Relaxed structures: R-3c LaAlO3(10-14) on P-4m2 CdZnTe2(100) [zincblende (110)]

2 cells of LaAlO3(10-14) on 3 of CdZnTe2(100), with [20-2-1] along [011]; the film is strained by +3.4% and +1.5% in the plane and −1.0% along its normal. The learned potential PET-MAD placed the film on the substrate, for up to three pairs of terminations. DFT then relaxed up to 6 Å on each side of the interface, with the rest of the substrate held and the rest of the film rigid, and the same atoms of each slab alone.

The strained slab of R-3c LaAlO3(10-14) alone (28 Al, 28 La and 84 O atoms), relaxed in r2SCAN+rVV10:
140
Lattice="4.4305 6.3806 0 -8.861 6.3806 0 0 0 32" pbc="T T F"
O -2.597 5.456 7.093
O 2.35 6.679 7.097
O -7.028 8.646 7.093
O -2.081 9.869 7.097
La -0.12 1.315 7.992
La -4.55 4.505 7.992
La 2.119 4.489 7.99
La -2.312 7.679 7.99
O -2.284 2.866 8.078
O -6.714 6.056 8.078
O -0.158 6.127 8.099
O -4.589 9.317 8.099
Al -1.4 4.617 8.165
Al 1.167 7.546 8.166
Al -5.83 7.808 8.165
Al -3.263 10.736 8.166
O 0.021 3.654 9.085
O -4.41 6.844 9.085
O -0.198 8.596 9.093
O -4.629 11.787 9.093
O -2.221 5.135 9.673
O 1.932 6.949 9.675
O -6.652 8.326 9.673
O -2.498 10.139 9.675
O -0.197 1.357 10.693
La -2.32 2.89 10.713
Al 0.994 2.888 10.71
O 2.178 4.427 10.67
O -4.628 4.547 10.693
La -6.75 6.08 10.713
Al -3.437 6.078 10.71
La -0.124 6.092 10.729
Al 3.203 6.08 10.706
O -2.253 7.617 10.671
La -4.554 9.282 10.729
Al -1.228 9.27 10.706
O -0.188 3.849 11.868
O -4.619 7.039 11.868
O 0.044 8.446 11.87
O -4.386 11.636 11.87
O -2.518 5.315 12.203
O 2.178 6.69 12.2
O -6.948 8.505 12.203
O -2.253 9.88 12.2
O -2.203 2.782 13.347
O -6.633 5.973 13.347
La -0.123 1.283 13.362
La -4.554 4.473 13.362
Al -1.228 4.477 13.357
La 2.097 4.483 13.355
O -0.254 6.172 13.366
Al -5.659 7.668 13.357
La -2.334 7.673 13.355
Al 0.987 7.667 13.357
O -4.685 9.362 13.366
Al -3.443 10.858 13.357
O 0.011 3.716 14.59
O -4.419 6.907 14.59
O -0.121 8.623 14.591
O -4.552 11.813 14.591
O -2.335 5.112 14.769
O 1.959 6.825 14.765
O -6.766 8.302 14.769
O -2.472 10.015 14.765
O -0.258 1.381 16.008
La -2.338 2.882 15.998
Al 0.983 2.876 16
O 2.224 4.371 15.99
O -4.689 4.571 16.008
La -6.768 6.072 15.998
Al -3.447 6.066 16
La -0.127 6.062 16.005
Al 3.198 6.066 16
O -2.207 7.562 15.99
La -4.558 9.253 16.005
Al -1.233 9.257 16
O -0.126 3.831 17.233
O -4.556 7.021 17.233
O 0.007 8.496 17.232
O -4.423 11.686 17.232
O -2.476 5.223 17.407
O 2.091 6.701 17.411
O -6.906 8.414 17.407
O -2.34 9.891 17.411
La -0.132 1.271 18.647
O -2.211 2.77 18.632
La -4.562 4.461 18.647
Al -1.237 4.465 18.642
La 2.088 4.471 18.64
O -6.641 5.96 18.632
Al -5.667 7.655 18.642
La -2.342 7.661 18.64
Al 0.979 7.655 18.642
Al -3.452 10.845 18.642
O -0.263 6.16 18.651
O -4.693 9.35 18.651
O 0.051 3.626 19.791
O -4.379 6.816 19.791
O -0.211 8.63 19.793
O -4.641 11.821 19.793
O -2.276 5.097 20.121
O 1.925 6.875 20.119
O -6.707 8.287 20.121
O -2.506 10.066 20.119
O -0.21 1.324 21.313
La -2.337 2.856 21.266
Al 0.975 2.863 21.284
O 2.165 4.394 21.293
O -4.641 4.514 21.313
La -6.768 6.046 21.266
Al -3.456 6.053 21.284
La -0.144 6.059 21.281
Al 3.194 6.054 21.288
O -2.265 7.585 21.293
La -4.574 9.249 21.281
Al -1.237 9.245 21.288
O -0.236 3.805 22.319
O -4.667 6.996 22.319
O 0.034 8.377 22.318
O -4.397 11.568 22.318
O -2.484 5.283 22.9
O 2.164 6.724 22.893
O -6.914 8.473 22.9
O -2.267 9.914 22.893
Al -1.061 4.33 23.828
Al -5.492 7.52 23.828
Al 0.806 7.778 23.826
Al -3.625 10.968 23.826
O -2.295 2.807 23.893
O -6.726 5.997 23.893
O -0.186 6.08 23.915
O -4.617 9.271 23.915
La -0.157 1.273 23.995
La 2.098 4.437 23.992
La -4.588 4.464 23.995
La -2.333 7.627 23.992
O 0.142 3.488 24.902
O -4.288 6.678 24.902
O -0.383 8.651 24.896
O -4.814 11.842 24.896

The interface (28 Al, 15 Cd, 28 La, 84 O, 30 Te and 15 Zn atoms), relaxed in r2SCAN+rVV10:
200
Lattice="4.4305 6.3806 0 -8.861 6.3806 0 0 0 53.76" pbc="T T F"
Te -0.002 1.645 6.924
Te -4.432 8.025 6.924
Te -0.002 8.025 6.924
Zn -2.219 2.778 7.713
Zn -6.649 9.159 7.713
Zn -2.218 9.159 7.713
Cd 0.002 0.088 9.268
Cd -4.429 6.468 9.268
Cd 0.001 6.468 9.268
Te -2.216 4.718 9.437
Te 2.215 4.718 9.437
Te -2.216 11.098 9.437
Te 0 1.727 11.592
Zn -2.215 3.19 11.592
Zn 2.215 3.19 11.592
Te -4.431 8.108 11.592
Te 0 8.108 11.592
Zn -2.215 9.571 11.592
Cd 0 0 13.808
Te -2.215 4.653 13.808
Te 2.215 4.653 13.808
Cd -4.43 6.381 13.808
Cd 0 6.381 13.808
Te -2.215 11.034 13.808
Te 0 1.727 16.023
Zn -2.215 3.19 16.023
Zn 2.215 3.19 16.023
Te -4.431 8.108 16.023
Te 0 8.108 16.023
Zn -2.215 9.571 16.023
Cd 0 0 18.238
Te -2.215 4.653 18.238
Te 2.215 4.653 18.238
Cd -4.43 6.381 18.238
Cd 0 6.381 18.238
Te -2.215 11.034 18.238
Te 0 1.727 20.454
Zn -2.215 3.19 20.454
Zn 2.215 3.19 20.454
Te -4.431 8.108 20.454
Te 0 8.108 20.454
Zn -2.215 9.571 20.454
Te 2.227 4.678 22.57
Te -2.254 11.081 22.638
Cd -0.029 0.081 22.73
Te -2.17 4.671 22.7
Cd -4.417 6.365 22.667
Cd 0.034 6.393 22.67
Zn 2.08 3.181 24.702
Te -4.51 8.159 24.849
Te 0.088 8.243 24.771
Zn -2.201 9.513 24.75
Zn -2.101 3.299 24.988
Te -0.005 1.646 25.062
Te 1.918 4.844 26.682
Cd -4.535 6.26 26.83
Cd -4.388 12.132 26.81
Cd -0.072 6.827 27.137
Te -2.1 10.646 27.118
Te -2.131 4.842 27.182
O -0.165 8.248 28.88
O -4.332 6.693 29.003
O 0.202 3.291 29.123
O -4.666 11.838 29.058
La -4.4 4.332 29.876
La 2.164 4.369 29.917
La -2.283 7.6 29.939
O -4.444 9.175 30.044
La -0.023 1.23 30.053
O -2.34 2.788 30.138
Al -1.011 4.245 30.074
O 0.058 5.875 30.079
O -6.729 6.082 30.141
Al -3.478 10.905 30.09
Al -5.457 7.494 30.167
Al 0.945 7.608 30.16
O -2.371 5.333 31.007
O -2.078 9.91 30.98
O 2.311 6.703 31.098
O -6.759 8.534 31.108
O -0.253 3.651 31.643
O -4.609 6.864 31.605
O 0.004 8.207 31.553
O -4.347 11.403 31.611
O -4.39 4.314 32.589
Al -3.37 5.975 32.641
O -2.346 7.64 32.641
Al -1.149 9.159 32.643
O 0.043 1.128 32.651
La -2.279 2.788 32.691
Al 1.056 2.8 32.679
O 2.083 4.44 32.685
La -0.032 5.949 32.661
La -6.682 5.989 32.684
Al 3.283 5.957 32.668
La -4.47 9.184 32.665
O -2.102 5.148 33.814
O 2.108 6.929 33.835
O -6.528 8.342 33.839
O -2.32 10.124 33.809
O -4.4 6.572 34.145
O -0.215 8.397 34.132
O 0.031 3.395 34.162
O -4.651 11.575 34.151
La -0.044 1.184 35.307
O -2.395 2.873 35.318
La -4.475 4.374 35.307
Al -1.154 4.369 35.309
La 2.166 4.365 35.314
O 0.087 5.864 35.299
O -6.826 6.063 35.318
Al -5.584 7.559 35.309
La -2.264 7.555 35.314
Al 1.061 7.559 35.309
O -4.343 9.054 35.299
Al -3.369 10.749 35.309
O -2.262 5.324 36.542
O 2.301 6.798 36.542
O -6.693 8.514 36.542
O -2.129 9.988 36.542
O -0.182 3.526 36.717
O -4.613 6.716 36.717
O -0.046 8.194 36.721
O -4.476 11.384 36.721
O 0.083 1.073 37.942
O -4.348 4.263 37.942
La -0.048 5.963 37.95
La -4.479 9.154 37.95
La -2.268 2.764 37.957
Al 1.057 2.767 37.952
O 2.031 4.462 37.96
La -6.699 5.954 37.957
Al -3.373 5.958 37.952
Al 3.273 5.958 37.952
O -2.399 7.652 37.96
Al -1.158 9.148 37.952
O -2.134 5.197 39.184
O 2.164 6.913 39.185
O -6.564 8.387 39.184
O -2.266 10.103 39.185
O -0.05 3.402 39.363
O -4.48 6.593 39.363
O -0.186 8.305 39.359
O -4.617 11.495 39.359
La -0.053 1.172 40.592
O -2.404 2.861 40.603
La -4.483 4.362 40.592
Al -1.162 4.356 40.594
La 2.158 4.353 40.599
O 0.079 5.852 40.584
O -6.834 6.051 40.603
Al -5.593 7.547 40.594
La -2.272 7.543 40.599
Al 1.053 7.547 40.594
O -4.352 9.042 40.584
Al -3.378 10.737 40.594
O -2.352 5.332 41.745
O 2.341 6.708 41.743
O -6.782 8.522 41.745
O -2.09 9.898 41.743
O -0.216 3.576 42.071
O -4.647 6.767 42.071
O 0.014 8.179 42.073
O -4.417 11.369 42.073
O 0.024 1.096 43.245
La -2.285 2.76 43.233
Al 1.053 2.755 43.24
O -4.406 4.286 43.245
Al -3.378 5.946 43.24
La -0.048 5.938 43.218
Al 3.264 5.945 43.236
La -6.715 5.95 43.233
La -4.478 9.128 43.218
Al -1.166 9.135 43.236
O 2.08 4.405 43.265
O -2.351 7.596 43.265
O -2.107 5.079 44.27
O 2.054 6.887 44.271
O -6.538 8.269 44.27
O -2.377 10.078 44.271
O 0.023 3.425 44.845
O -4.407 6.615 44.845
O -0.194 8.365 44.852
O -4.625 11.555 44.852
Al -1.335 4.479 45.778
O -0.006 5.888 45.845
Al 1.228 7.412 45.779
Al -5.766 7.669 45.778
O -4.436 9.079 45.845
Al -3.202 10.602 45.779
La -0.043 1.138 45.944
O -2.327 2.781 45.867
La -4.474 4.328 45.944
La 2.133 4.355 45.947
O -6.758 5.972 45.867
La -2.298 7.545 45.947
O -2.524 5.352 46.848
O -6.954 8.543 46.848
O 2.432 6.569 46.854
O -1.999 9.76 46.854

The interface (28 Al, 15 Cd, 28 La, 84 O, 30 Te and 15 Zn atoms), relaxed in r2SCAN+rVV10:
200
Lattice="4.4305 6.3806 0 -8.861 6.3806 0 0 0 53.76" pbc="T T F"
Te -2.219 4.465 7.024
Te 2.211 4.465 7.024
Te -2.219 10.846 7.024
Cd -4.434 5.92 7.743
Cd -0.004 5.92 7.743
Cd -4.434 12.3 7.743
Zn -2.218 3.23 9.33
Zn 2.213 3.23 9.33
Zn -2.218 9.61 9.33
Te -0.003 1.747 9.389
Te -4.434 8.128 9.389
Te -0.003 8.128 9.389
Cd 0 0 11.593
Te -2.215 4.653 11.593
Te 2.215 4.653 11.593
Cd -4.43 6.381 11.593
Cd 0 6.381 11.593
Te -2.215 11.034 11.593
Te 0 1.727 13.808
Zn -2.215 3.19 13.808
Zn 2.215 3.19 13.808
Te -4.431 8.108 13.808
Te 0 8.108 13.808
Zn -2.215 9.571 13.808
Cd 0 0 16.024
Te -2.215 4.653 16.024
Te 2.215 4.653 16.024
Cd -4.43 6.381 16.024
Cd 0 6.381 16.024
Te -2.215 11.034 16.024
Te 0 1.727 18.239
Zn -2.215 3.19 18.239
Zn 2.215 3.19 18.239
Te -4.431 8.108 18.239
Te 0 8.108 18.239
Zn -2.215 9.571 18.239
Cd 0 0 20.454
Te -2.215 4.653 20.454
Te 2.215 4.653 20.454
Cd -4.43 6.381 20.454
Cd 0 6.381 20.454
Te -2.215 11.034 20.454
Te -0.037 1.769 22.638
Te 0.024 8.122 22.602
Zn -2.236 3.261 22.722
Te -4.376 8.1 22.727
Zn -6.625 9.532 22.655
Zn -2.177 9.568 22.652
Te -6.552 4.879 24.684
Cd -0.132 6.331 24.731
Cd -4.483 12.674 24.706
Te 2.129 4.646 24.851
Te -2.197 4.534 25.057
Cd -4.235 6.48 25.05
Te -0.322 8.315 26.675
Zn -2.248 2.492 26.932
Zn -6.697 9.47 26.942
Te 0.117 1.296 27.137
Zn -2.259 10.2 27.056
Te -4.278 8.343 27.218
O -6.757 5.006 28.61
O 2.269 3.654 28.8
O -2.439 2.402 28.89
O -1.989 6.573 28.977
La -6.581 7.688 29.834
La -0.045 7.691 29.824
La -4.483 10.941 29.773
Al -1.241 1.474 29.937
La -2.218 4.558 29.934
O 2.246 6.091 29.908
Al -3.212 7.556 29.908
O -0.119 3.078 30.024
Al 1.193 4.441 30.019
Al -5.696 4.524 29.992
O -4.601 6.136 29.986
O -2.08 9.137 30.014
O 0.127 0.538 30.919
O -4.528 8.679 30.938
O -4.333 3.724 31.04
O -0.053 5.486 31.043
O -6.741 5.162 31.282
O -2.189 1.959 31.407
O 2.069 3.718 31.381
O -2.472 6.896 31.459
Al -3.337 2.882 32.543
O -2.116 4.415 32.546
Al -7.775 6.079 32.505
La 2.18 6.126 32.53
O -6.551 7.599 32.468
Al -5.584 9.318 32.515
La -2.261 9.259 32.519
O -4.6 10.999 32.517
La -0.03 2.914 32.555
La -4.475 6.076 32.559
Al -1.17 6.133 32.556
O -0.171 7.796 32.552
O 0.014 0.633 33.795
O -4.413 3.814 33.828
O 0.063 5.38 33.816
O -4.374 8.564 33.791
O -2.348 2.015 33.901
O 2.145 3.564 33.9
O -6.761 5.215 33.858
O -2.28 6.768 33.928
Al -1.144 1.314 35.18
O -0.17 3.009 35.169
Al -5.574 4.504 35.18
La -2.249 4.508 35.184
Al 1.071 4.505 35.18
O 2.313 6 35.188
O -4.6 6.199 35.169
La -6.679 7.699 35.184
Al -3.359 7.695 35.18
La -0.038 7.689 35.177
O -2.118 9.19 35.188
La -4.469 10.879 35.177
O -2.383 2.075 36.412
O 2.18 3.549 36.413
O -6.814 5.265 36.412
O -2.251 6.74 36.413
O -0.037 0.679 36.591
O -4.467 3.87 36.591
O 0.1 5.347 36.587
O -4.331 8.537 36.587
Al -3.355 2.916 37.822
La -0.034 2.91 37.82
O -2.114 4.411 37.83
Al -7.786 6.106 37.822
La -4.465 6.1 37.82
Al -1.139 6.106 37.822
La 2.186 6.109 37.827
O -6.544 7.601 37.83
O -0.165 7.801 37.812
Al -5.57 9.296 37.822
La -2.245 9.3 37.827
O -4.596 10.991 37.812
O -2.247 1.96 39.055
O 2.051 3.676 39.054
O -6.677 5.151 39.055
O -2.379 6.867 39.054
O 0.104 0.568 39.229
O -4.327 3.758 39.229
O -0.032 5.471 39.233
O -4.463 8.661 39.233
Al -1.135 1.326 40.464
O -0.161 3.021 40.454
Al -5.566 4.516 40.464
La -2.24 4.52 40.469
Al 1.08 4.517 40.464
O 2.321 6.012 40.473
O -4.592 6.211 40.454
La -6.671 7.711 40.469
Al -3.351 7.707 40.464
La -0.03 7.701 40.462
O -2.109 9.202 40.473
La -4.46 10.892 40.462
O 0.088 0.586 41.718
O -4.342 3.777 41.718
O -0.023 5.444 41.714
O -4.454 8.635 41.714
O -2.264 2.01 41.846
O 2.083 3.657 41.846
O -6.694 5.2 41.846
O -2.347 6.848 41.846
Al -3.373 2.934 43.109
La -0.032 2.921 43.109
O -2.137 4.426 43.127
Al -7.803 6.125 43.109
La -4.462 6.111 43.109
Al -1.121 6.098 43.113
La 2.19 6.112 43.094
O -6.567 7.616 43.127
O -0.142 7.784 43.124
Al -5.551 9.288 43.113
La -2.24 9.302 43.094
O -4.572 10.974 43.124
O -0.104 0.677 44.198
O -4.534 3.867 44.198
O 0.132 5.29 44.194
O -4.299 8.481 44.194
O -2.379 2.106 44.691
O 2.225 3.588 44.673
O -6.809 5.296 44.691
O -2.206 6.778 44.673
Al -0.959 1.185 45.68
Al -5.389 4.376 45.68
Al 0.891 4.651 45.676
Al -3.539 7.841 45.676
O -0.111 2.96 45.761
La -2.243 4.482 45.816
O 2.252 6.032 45.752
O -4.542 6.15 45.761
La -6.674 7.672 45.816
La -0.067 7.698 45.819
O -2.178 9.223 45.752
La -4.497 10.889 45.819
O -0.298 5.535 46.746
O -4.729 8.725 46.746
O -4.171 3.539 46.752
O -8.602 6.729 46.752

The strained slab of R-3c LaAlO3(10-14) alone (28 Al, 28 La and 84 O atoms), relaxed in r2SCAN+rVV10:
140
Lattice="4.4305 6.3806 0 -8.861 6.3806 0 0 0 32" pbc="T T F"
O -2.525 2.311 7.066
O -6.956 5.501 7.066
O -1.977 6.704 7.072
O -6.407 9.894 7.072
La -2.211 4.534 7.99
La -6.641 7.724 7.99
La -0.028 7.745 7.991
La -4.459 10.936 7.991
Al -1.317 1.476 8.136
O -0.087 3.001 8.065
Al 1.266 4.388 8.139
Al -5.747 4.667 8.136
O 2.26 6.085 8.055
O -4.517 6.191 8.065
Al -3.164 7.578 8.139
O -2.17 9.275 8.055
O 0.107 0.549 9.117
O -4.324 3.74 9.117
O -0.071 5.451 9.13
O -4.502 8.642 9.13
O -2.163 1.984 9.617
O 2.024 3.756 9.621
O -6.594 5.175 9.617
O -2.406 6.947 9.621
Al -3.327 2.913 10.708
La -0.03 2.928 10.724
O -2.131 4.446 10.684
Al -7.758 6.103 10.708
La -4.461 6.119 10.724
Al -1.155 6.135 10.704
La 2.191 6.12 10.708
O -6.562 7.636 10.684
O -0.138 7.805 10.68
Al -5.586 9.325 10.704
La -2.24 9.311 10.708
O -4.568 10.995 10.68
O -0.008 0.65 11.966
O -4.439 3.841 11.966
O 0.075 5.383 11.964
O -4.355 8.573 11.964
O -2.362 2.064 12.097
O 2.177 3.591 12.101
O -6.792 5.254 12.097
O -2.253 6.781 12.101
O -0.163 3.028 13.347
O -4.594 6.218 13.347
Al -1.138 1.333 13.358
Al -5.568 4.523 13.358
La -2.243 4.527 13.362
Al 1.077 4.523 13.358
O 2.319 6.018 13.366
La -6.673 7.717 13.362
Al -3.353 7.713 13.358
La -0.032 7.708 13.355
O -2.112 9.209 13.366
La -4.463 10.898 13.355
O -2.377 2.094 14.59
O 2.186 3.568 14.591
O -6.808 5.284 14.59
O -2.245 6.758 14.591
O -0.031 0.698 14.769
O -4.461 3.888 14.769
O 0.106 5.366 14.765
O -4.325 8.556 14.765
Al -3.349 2.934 16
La -0.028 2.928 15.998
O -2.107 4.429 16.009
Al -7.779 6.124 16
La -4.458 6.119 15.998
Al -1.133 6.124 16
La 2.192 6.128 16.005
O -6.538 7.62 16.009
O -0.159 7.819 15.99
Al -5.564 9.315 16
La -2.238 9.318 16.005
O -4.59 11.009 15.99
O -2.24 1.979 17.233
O 2.057 3.695 17.232
O -6.671 5.169 17.233
O -2.373 6.885 17.232
O 0.11 0.586 17.407
O -4.321 3.777 17.407
O -0.026 5.489 17.412
O -4.457 8.68 17.412
Al -1.129 1.345 18.642
O -0.155 3.04 18.632
Al -5.56 4.535 18.642
La -2.234 4.539 18.647
Al 1.086 4.535 18.642
O -4.585 6.23 18.632
La -6.665 7.729 18.647
Al -3.345 7.726 18.642
La -0.024 7.72 18.64
La -4.454 10.91 18.64
O 2.327 6.031 18.651
O -2.103 9.221 18.651
O 0.094 0.605 19.896
O -4.336 3.795 19.896
O -0.017 5.463 19.892
O -4.447 8.653 19.892
O -2.258 2.028 20.024
O 2.089 3.676 20.024
O -6.688 5.219 20.024
O -2.341 6.866 20.024
La -0.026 2.939 21.287
Al -3.367 2.953 21.287
O -2.13 4.444 21.305
Al -7.797 6.143 21.287
La -4.456 6.13 21.287
Al -1.114 6.116 21.291
La 2.196 6.13 21.272
O -6.561 7.635 21.305
O -0.136 7.802 21.302
Al -5.545 9.307 21.291
La -2.234 9.321 21.272
O -4.566 10.992 21.302
O -0.098 0.695 22.376
O -4.528 3.886 22.376
O 0.138 5.309 22.372
O -4.293 8.499 22.372
O -2.373 2.125 22.869
O 2.231 3.606 22.851
O -6.803 5.315 22.869
O -2.2 6.797 22.851
Al -0.953 1.204 23.858
O -0.105 2.979 23.939
Al -5.383 4.394 23.858
Al 0.898 4.67 23.854
O 2.259 6.051 23.93
O -4.536 6.169 23.939
Al -3.533 7.86 23.854
O -2.172 9.241 23.93
La -2.237 4.5 23.994
La -6.668 7.691 23.994
La -0.061 7.717 23.997
La -4.491 10.907 23.997
O -4.165 3.557 24.93
O -0.292 5.553 24.924
O -8.596 6.748 24.93
O -4.723 8.744 24.924
